Relaxed structures: Fm-3m Ir(100) on Pnma CaTiO3(010)

4 cells of Ir(100) on 1 of CaTiO3(010), with [01-1] along [001]; the film is strained by +0.4% and −1.1% in the plane and +0.3% along its normal. The learned potential PET-MAD placed the film on the substrate, for up to three pairs of terminations. DFT then relaxed up to 6 Å on each side of the interface, with the rest of the substrate held and the rest of the film rigid, and the same atoms of each slab alone.

The interface (Ca10Ir28O30Ti10), relaxed in r2SCAN+rVV10:
78
Lattice="5.3625 0 0 0 5.4441 0 0 0 44.8" pbc="T T F"
O 3.027 2.587 7.116
O 5.021 5.307 7.115
Ca 2.774 0.259 7.325
Ca 5.277 2.984 7.326
O 1.096 1.595 8.732
O 1.587 4.319 8.732
Ti 0.003 0.055 8.967
Ti 2.682 2.776 8.967
O 3.775 1.091 9.28
O 4.27 3.814 9.279
O 0.396 0.098 10.927
O 2.286 2.821 10.927
Ca 5.337 2.506 10.952
Ca 2.708 5.226 10.953
O 3.803 1.143 12.51
O 4.24 3.865 12.51
Ti 0 0 12.814
Ti 2.681 2.722 12.814
O 1.122 1.579 13.118
O 1.559 4.302 13.118
Ca 2.637 0.225 14.719
O 3.089 2.623 14.719
Ca 0.044 2.947 14.719
O 4.954 5.345 14.719
O 1.122 1.579 16.32
O 1.559 4.302 16.32
Ti 0 0 16.624
Ti 2.681 2.722 16.624
O 3.803 1.143 16.928
O 4.24 3.865 16.928
O 0.408 0.099 18.529
Ca 5.319 2.497 18.529
O 2.273 2.821 18.529
Ca 2.725 5.219 18.529
O 3.777 1.133 20.164
O 4.267 3.855 20.164
Ti 2.656 2.679 20.426
Ti 0.025 5.401 20.426
O 1.084 1.628 20.7
O 1.597 4.35 20.7
Ca 2.69 0.152 22.347
O 2.978 2.66 22.326
Ca 5.353 2.874 22.347
O 5.065 5.383 22.326
O 1.22 1.491 24.076
O 1.461 4.213 24.076
Ti 5.346 0.021 24.264
O 3.882 1.233 24.277
Ti 2.696 2.743 24.264
O 4.161 3.955 24.277
Ir 1.311 1.415 26.23
Ir 1.368 4.137 26.23
Ir 3.996 1.35 26.307
Ir 4.046 4.072 26.307
Ir 0.007 0.01 28.199
Ir 2.673 0.008 28.152
Ir 0.006 2.73 28.152
Ir 2.672 2.732 28.199
Ir 1.339 1.371 30.096
Ir 4.021 1.373 30.088
Ir 1.34 4.093 30.096
Ir 4.02 4.095 30.088
Ir 2.68 0.012 32.02
Ir 5.361 0.012 32.02
Ir 2.68 2.734 32.02
Ir 5.361 2.734 32.02
Ir 1.34 1.372 33.955
Ir 4.021 1.372 33.955
Ir 1.34 4.094 33.955
Ir 4.021 4.094 33.955
Ir 0.002 0.009 35.886
Ir 2.683 0.009 35.886
Ir 0.002 2.731 35.886
Ir 2.683 2.731 35.886
Ir 1.345 1.367 37.718
Ir 4.026 1.367 37.718
Ir 1.345 4.089 37.718
Ir 4.026 4.089 37.718

The strained slab of Fm-3m Ir(100) alone (Ir28), relaxed in r2SCAN+rVV10:
28
Lattice="5.3625 0 0 0 5.4441 0 0 0 25.6" pbc="T T F"
Ir 1.337 1.375 7.125
Ir 4.018 1.375 7.124
Ir 1.337 4.097 7.125
Ir 4.018 4.097 7.125
Ir 2.678 0.014 8.942
Ir 5.359 0.014 8.942
Ir 2.678 2.736 8.942
Ir 5.359 2.736 8.942
Ir 1.337 1.375 10.881
Ir 4.018 1.375 10.881
Ir 1.337 4.097 10.881
Ir 4.018 4.097 10.881
Ir 2.677 0.015 12.8
Ir 5.359 0.015 12.8
Ir 2.677 2.737 12.8
Ir 5.359 2.737 12.8
Ir 1.337 1.375 14.734
Ir 4.019 1.375 14.734
Ir 1.337 4.096 14.734
Ir 4.019 4.096 14.734
Ir 2.68 0.011 16.666
Ir 5.361 0.011 16.666
Ir 2.68 2.733 16.666
Ir 5.361 2.733 16.666
Ir 1.342 1.37 18.497
Ir 4.023 1.37 18.497
Ir 1.342 4.092 18.497
Ir 4.023 4.092 18.497

The interface (Ca10Ir28O30Ti10), relaxed in r2SCAN+rVV10:
78
Lattice="5.3625 0 0 0 5.4441 0 0 0 44.8" pbc="T T F"
O 3.849 1.16 6.864
O 4.197 3.883 6.861
Ti 5.262 0.09 7.219
Ti 2.783 2.813 7.219
O 1.206 1.425 7.385
O 1.479 4.148 7.387
Ca 2.592 0.178 8.888
Ca 0.092 2.899 8.889
O 3.115 2.633 9.025
O 4.931 5.353 9.025
O 1.131 1.59 10.601
O 1.552 4.312 10.602
Ti 2.668 2.653 10.94
Ti 0.013 5.375 10.942
O 3.813 1.172 11.244
O 4.233 3.894 11.244
O 0.408 0.099 12.811
Ca 5.319 2.497 12.811
O 2.273 2.821 12.811
Ca 2.725 5.219 12.811
O 3.803 1.143 14.412
O 4.24 3.865 14.412
Ti 0 0 14.716
Ti 2.681 2.722 14.716
O 1.122 1.579 15.02
O 1.559 4.302 15.02
Ca 2.637 0.225 16.621
O 3.089 2.623 16.621
Ca 0.044 2.947 16.621
O 4.954 5.345 16.621
O 1.122 1.579 18.222
O 1.559 4.302 18.222
Ti 0 0 18.526
Ti 2.681 2.722 18.526
O 3.803 1.143 18.83
O 4.24 3.865 18.83
O 0.395 0.087 20.421
Ca 5.326 2.499 20.399
O 2.286 2.809 20.421
Ca 2.718 5.221 20.399
O 3.815 1.134 22.055
O 4.228 3.856 22.055
Ti 0.012 0.027 22.351
Ti 2.671 2.749 22.35
O 1.123 1.562 22.558
O 1.558 4.284 22.558
Ca 2.728 0.221 23.985
Ca 5.318 2.944 23.985
O 2.955 2.585 24.264
O 5.088 5.307 24.264
Ir 2.7 2.473 26.397
Ir 5.338 5.195 26.397
Ir 0.013 2.444 26.676
Ir 2.663 5.166 26.676
Ir 1.34 1.087 28.406
Ir 4.015 1.089 28.403
Ir 1.335 3.808 28.406
Ir 4.023 3.811 28.403
Ir 2.681 2.449 30.336
Ir 5.357 5.171 30.336
Ir 5.361 2.45 30.371
Ir 2.677 5.172 30.371
Ir 1.338 1.087 32.267
Ir 4.019 1.087 32.267
Ir 1.338 3.809 32.267
Ir 4.019 3.809 32.267
Ir 2.679 2.446 34.202
Ir 5.36 2.446 34.202
Ir 2.679 5.169 34.202
Ir 5.36 5.169 34.202
Ir 1.341 1.083 36.133
Ir 4.022 1.083 36.133
Ir 1.341 3.805 36.133
Ir 4.022 3.805 36.133
Ir 0.002 2.442 37.964
Ir 2.684 2.442 37.964
Ir 0.002 5.164 37.964
Ir 2.684 5.164 37.964
